Relaxed structures: Pnma P2O5(100) on I-42d AgAlTe2(110)

3 cells of P2O5(100) on 2 of AgAlTe2(110), with [011] along [1-10]; the film is strained by +4.4% and −0.7% in the plane and −1.1% along its normal. The learned potential PET-MAD placed the film on the substrate, for up to three pairs of terminations. DFT then relaxed up to 6 Å on each side of the interface, with the rest of the substrate held and the rest of the film rigid, and the same atoms of each slab alone.

The interface (18 Ag, 18 Al, 120 O, 48 P and 36 Te atoms), relaxed in r2SCAN+rVV10:
240
Lattice="5.355 7.1874 0 -9.6467 7.1874 0 0 0 53.76" pbc="T T F"
Te 0.201 2.845 7.348
Te -1.945 10.032 7.348
Te -4.881 6.291 7.995
Te 2.62 6.29 7.995
Ag -0.341 0.499 8.616
Al 2.142 3.804 8.609
Ag -2.487 7.686 8.616
Al -0.003 10.992 8.609
Ag -0.656 3.458 9.897
Ag -2.802 10.646 9.897
Te -3.523 2.705 10.085
Te -5.669 9.892 10.085
Al -5.912 7.269 10.173
Al 1.588 7.269 10.173
Te -8.35 6.293 10.32
Te -0.849 6.293 10.32
Te -4.636 6.362 12.308
Te 2.865 6.362 12.308
Al 0 0 12.399
Ag -4.823 3.594 12.399
Ag 2.677 3.594 12.399
Al -2.146 7.187 12.399
Te 0.079 2.622 12.49
Te -2.067 9.81 12.49
Te -0.994 6.216 14.549
Te -3.14 13.403 14.549
Al -1.073 3.594 14.64
Ag -5.896 7.187 14.64
Ag 1.605 7.187 14.64
Al -3.219 10.781 14.64
Te -3.563 2.768 14.731
Te -5.709 9.956 14.731
Te 0.187 2.768 16.79
Te -1.959 9.956 16.79
Ag 0 0 16.881
Al -4.823 3.594 16.881
Al 2.677 3.594 16.881
Ag -2.146 7.187 16.881
Te -4.745 6.216 16.972
Te 2.756 6.216 16.972
Te -5.818 9.81 19.031
Te 1.683 9.81 19.031
Ag -1.073 3.594 19.121
Al -5.896 7.187 19.121
Al 1.605 7.187 19.121
Ag -3.219 10.781 19.121
Te -8.386 6.362 19.212
Te -0.886 6.362 19.212
Te 2.916 6.3 21.256
Te -4.664 6.386 21.309
Al -2.165 7.218 21.336
Ag 0.328 10.806 21.256
Te 0.188 2.583 21.372
Al -4.245 14.33 21.39
Te -2.24 9.832 21.512
Ag -6.81 10.682 21.563
Al -1.148 3.649 23.348
Te -0.862 6.248 23.377
Te -3.605 2.822 23.536
Te -3.009 13.407 23.538
Ag 1.868 7.202 23.64
Ag -5.64 7.143 23.812
Al -3.201 10.782 23.805
Te -5.746 9.972 24.069
Ag 4.642 7.285 25.023
Ag -2.744 7.069 25.153
Te -0.225 2.837 25.618
Te -1.656 9.707 25.639
Al -4.733 3.798 25.67
Al 2.147 3.924 25.744
Te 2.402 6.41 26.212
Te -4.987 6.234 26.345
O -3.756 3.097 27.354
O 2.049 3.26 27.653
O -3.713 10.573 27.847
P 1.793 9.79 28.713
O -2.214 1.781 28.891
P 1.682 2.646 28.921
O 0.307 1.84 29.003
O -1.909 9.011 29.043
P -3.279 9.856 29.014
O 1.553 6.128 29.203
O 0.609 8.839 29.159
O -2.85 13.193 29.241
O -3.362 6.188 29.25
O -6.885 8.773 29.311
O -4.33 8.751 29.477
P -0.999 1.693 29.933
O -3.433 3.666 29.878
O 1.617 3.667 30.122
P -0.709 8.811 30.07
P -3.356 5.206 30.302
P 1.642 5.256 30.345
O 4.297 7.33 30.271
P -5.652 8.735 30.321
O -3.057 10.779 30.303
O -0.829 7.255 30.374
P -2.944 12.357 30.412
O -5.744 7.198 30.62
O -1.037 2.62 31.043
O -2.047 5.235 31.216
O 2.968 5.396 31.208
O -0.66 9.725 31.188
O -4.57 5.185 31.331
O 0.414 5.321 31.345
O -4.23 12.577 31.322
O -5.729 9.74 31.356
O -1.694 12.427 31.398
P 4.197 6.351 31.525
P -0.86 6.228 31.58
P -5.787 6.111 31.74
O -8.204 7.98 32.015
O -3.248 7.975 32.017
O 1.752 7.995 32.002
O -0.893 6.741 32.943
O 4.163 6.903 32.871
O -5.764 6.575 33.12
P -8.26 8.463 33.387
P -3.26 8.461 33.39
P 1.739 8.463 33.38
O 0.146 2.202 33.677
O -4.5 9.389 33.677
O 0.5 9.389 33.677
O -2.392 2.199 33.774
O -3.368 4.899 33.769
O 1.633 4.899 33.769
O -7.038 9.387 33.774
O -2.038 9.387 33.774
O -3.013 12.086 33.769
O -8.355 7.402 34.544
O -3.354 7.402 34.544
O 1.647 7.402 34.544
P -1.083 2.259 34.67
P -5.729 9.446 34.67
P -0.728 9.446 34.67
P -3.404 5.851 34.849
P 1.597 5.851 34.849
P -3.05 13.039 34.849
O -1.03 3.809 34.975
O -5.676 10.997 34.975
O -0.676 10.997 34.975
O -1.044 1.307 35.75
O -5.69 8.494 35.75
O -0.69 8.494 35.75
O -7.174 5.796 35.837
O -4.711 5.795 35.75
O -2.174 5.796 35.837
O 0.29 5.795 35.75
O 2.827 5.796 35.837
O -4.356 12.982 35.75
P -5.933 4.872 36.127
P -0.932 4.872 36.127
P -5.578 12.059 36.127
O -3.541 3.096 36.499
O 1.46 3.096 36.499
O -3.186 10.283 36.499
O -0.91 4.385 37.497
O -5.556 11.572 37.497
O -0.555 11.572 37.497
P 1.492 2.61 37.869
P -3.154 9.797 37.869
P 1.847 9.798 37.869
O -2.264 1.691 38.155
O 0.274 1.683 38.249
O -3.4 6.173 38.243
O 1.601 6.173 38.243
O -6.91 8.879 38.155
O -4.372 8.87 38.249
O -1.91 8.879 38.155
O 0.628 8.87 38.249
O -3.045 13.36 38.243
O -3.415 3.673 39.021
O 1.586 3.673 39.021
O -3.06 10.861 39.021
P -1.035 1.63 39.146
P -5.681 8.818 39.146
P -0.681 8.818 39.146
P -3.363 5.224 39.326
P 1.638 5.224 39.326
P -3.009 12.411 39.326
O -5.737 7.269 39.453
O -0.736 7.269 39.453
O 4.264 7.269 39.453
O -1.07 2.584 40.225
O -7.051 5.283 40.219
O -2.05 5.283 40.219
O 2.95 5.283 40.219
O -5.716 9.772 40.225
O -0.715 9.771 40.225
O -4.588 5.283 40.321
O 0.413 5.283 40.321
O -4.233 12.47 40.321
P -5.831 6.207 40.609
P -0.83 6.207 40.609
P 4.17 6.207 40.609
O -8.263 7.956 41.018
O -3.262 7.956 41.018
O 1.738 7.956 41.018
O -5.863 6.689 41.982
O -0.862 6.689 41.982
O 4.138 6.689 41.982
P -8.273 8.451 42.386
P -3.272 8.451 42.386
P 1.728 8.451 42.386
O -2.399 2.198 42.729
O 0.13 2.182 42.686
O -7.045 9.386 42.729
O -4.516 9.369 42.686
O -2.044 9.386 42.729
O 0.484 9.369 42.686
O -3.406 4.927 42.781
O 1.595 4.926 42.781
O -3.051 12.114 42.781
O -8.313 7.42 43.577
O -3.313 7.42 43.577
O 1.688 7.42 43.577
P -1.116 2.305 43.666
P -5.762 9.492 43.666
P -0.761 9.492 43.666
O -1.049 3.878 43.867
P -3.448 5.871 43.874
P 1.553 5.871 43.874
O -5.695 11.066 43.867
O -0.695 11.066 43.867
P -3.093 13.058 43.874
O -4.785 5.86 44.724
O 0.215 5.86 44.724
O -4.431 13.047 44.724
O -1.128 1.45 44.828
O -5.774 8.638 44.828
O -0.773 8.638 44.828
O -7.282 5.729 44.952
O -2.281 5.729 44.952
O 2.719 5.729 44.952
P -5.961 4.851 45.127
P -0.96 4.851 45.127
P -5.606 12.038 45.127
O -0.798 4.254 46.425
O -5.444 11.441 46.425
O -0.443 11.441 46.425

The strained slab of Pnma P2O5(100) alone (120 O and 48 P atoms), relaxed in r2SCAN+rVV10:
168
Lattice="5.355 7.1874 0 -9.6467 7.1874 0 0 0 32" pbc="T T F"
O -3.634 3.267 6.579
O 1.367 3.268 6.579
O -3.28 10.455 6.579
P -3.492 2.666 7.877
P 1.508 2.666 7.877
P -3.138 9.853 7.877
O -2.177 1.782 8.062
O -6.823 8.97 8.062
O -1.822 8.969 8.061
O -3.342 6.08 8.189
O 1.659 6.08 8.189
O -2.987 13.268 8.189
O 0.326 1.665 8.275
O -4.32 8.852 8.275
O 0.681 8.852 8.275
P -1.005 1.648 9.131
O -3.405 3.643 9.136
O 1.595 3.643 9.136
P -5.651 8.835 9.131
P -0.651 8.835 9.131
O -3.051 10.83 9.136
P -3.343 5.215 9.344
P 1.657 5.215 9.343
P -2.989 12.402 9.344
O -5.783 7.287 9.436
O -0.782 7.287 9.436
O 4.218 7.287 9.436
O -1.046 2.591 10.227
O -5.692 9.778 10.226
O -0.691 9.778 10.226
O -7.055 5.321 10.273
O -4.586 5.33 10.326
O -2.054 5.321 10.273
O 0.414 5.33 10.326
O 2.946 5.321 10.273
O -4.232 12.518 10.326
P -5.828 6.254 10.623
P -0.827 6.254 10.624
P 4.173 6.254 10.624
O -8.237 8.007 11.014
O -3.236 8.007 11.014
O 1.764 8.006 11.014
O -5.838 6.75 11.992
O -0.837 6.75 11.992
O 4.163 6.751 11.992
P -8.266 8.488 12.387
P -3.265 8.488 12.387
P 1.736 8.488 12.387
O 0.141 2.228 12.68
O -4.505 9.416 12.68
O 0.496 9.416 12.68
O -2.397 2.226 12.777
O -3.372 4.925 12.772
O 1.628 4.925 12.772
O -7.043 9.413 12.777
O -2.043 9.413 12.777
O -3.018 12.113 12.772
O -8.359 7.428 13.547
O -3.359 7.428 13.547
O 1.642 7.428 13.547
P -1.087 2.285 13.673
P -5.734 9.472 13.673
P -0.733 9.472 13.673
P -3.409 5.878 13.852
P 1.592 5.878 13.852
P -3.055 13.065 13.852
O -1.035 3.836 13.978
O -5.681 11.023 13.978
O -0.681 11.023 13.978
O -1.049 1.333 14.753
O -7.179 5.822 14.84
O -4.716 5.821 14.753
O -2.178 5.822 14.84
O 0.285 5.821 14.753
O 2.822 5.822 14.84
O -5.695 8.521 14.753
O -0.695 8.521 14.753
O -4.361 13.008 14.753
P -5.938 4.898 15.129
P -0.937 4.898 15.129
P -5.583 12.085 15.129
O -3.546 3.122 15.502
O 1.455 3.122 15.502
O -3.191 10.31 15.502
O -5.915 4.412 16.5
O -0.914 4.412 16.5
O -5.561 11.599 16.5
P -3.513 2.637 16.872
P 1.487 2.637 16.872
P -3.159 9.824 16.872
O -2.269 1.718 17.158
O -3.404 6.199 17.246
O 1.596 6.199 17.246
O -6.915 8.905 17.158
O -1.915 8.905 17.158
O -3.05 13.387 17.246
O 0.269 1.709 17.251
O -4.377 8.896 17.251
O 0.624 8.896 17.251
O -3.42 3.7 18.024
O 1.581 3.7 18.024
O -3.065 10.887 18.024
P -1.04 1.657 18.149
P -5.686 8.844 18.149
P -0.686 8.844 18.149
P -3.368 5.25 18.329
P 1.633 5.25 18.329
P -3.013 12.438 18.329
O -5.741 7.295 18.456
O -0.741 7.295 18.456
O 4.26 7.295 18.456
O -1.074 2.611 19.228
O -7.056 5.309 19.222
O -2.055 5.309 19.222
O 2.946 5.309 19.222
O -5.721 9.798 19.228
O -0.72 9.798 19.228
O -4.593 5.31 19.324
O 0.408 5.31 19.324
O -4.238 12.497 19.324
P -5.835 6.234 19.612
P -0.835 6.234 19.612
P 4.166 6.234 19.612
O -8.268 7.982 20.021
O -3.267 7.982 20.021
O 1.733 7.982 20.021
O -5.868 6.715 20.985
O -0.867 6.715 20.985
O 4.133 6.715 20.985
P -8.277 8.478 21.389
P -3.277 8.478 21.389
P 1.724 8.478 21.389
O -2.403 2.225 21.732
O 0.125 2.208 21.689
O -7.05 9.412 21.732
O -4.521 9.396 21.689
O -2.049 9.412 21.732
O 0.48 9.396 21.689
O -3.41 4.953 21.783
O 1.59 4.953 21.783
O -3.056 12.14 21.783
O -8.318 7.447 22.579
O -3.317 7.447 22.579
O 1.683 7.447 22.579
P -1.12 2.332 22.669
P -5.766 9.519 22.669
P -0.766 9.519 22.669
O -1.054 3.905 22.87
P -3.452 5.897 22.877
P 1.548 5.897 22.877
O -5.7 11.092 22.87
O -0.699 11.092 22.87
P -3.098 13.085 22.877
O -4.79 5.887 23.727
O 0.21 5.887 23.727
O -4.436 13.074 23.727
O -1.132 1.477 23.831
O -5.779 8.664 23.831
O -0.778 8.664 23.831
O -7.287 5.755 23.955
O -2.286 5.755 23.955
O 2.715 5.755 23.955
P -5.965 4.878 24.13
P -0.965 4.878 24.13
P -5.611 12.065 24.13
O -0.803 4.28 25.428
O -5.449 11.468 25.428
O -0.448 11.468 25.428
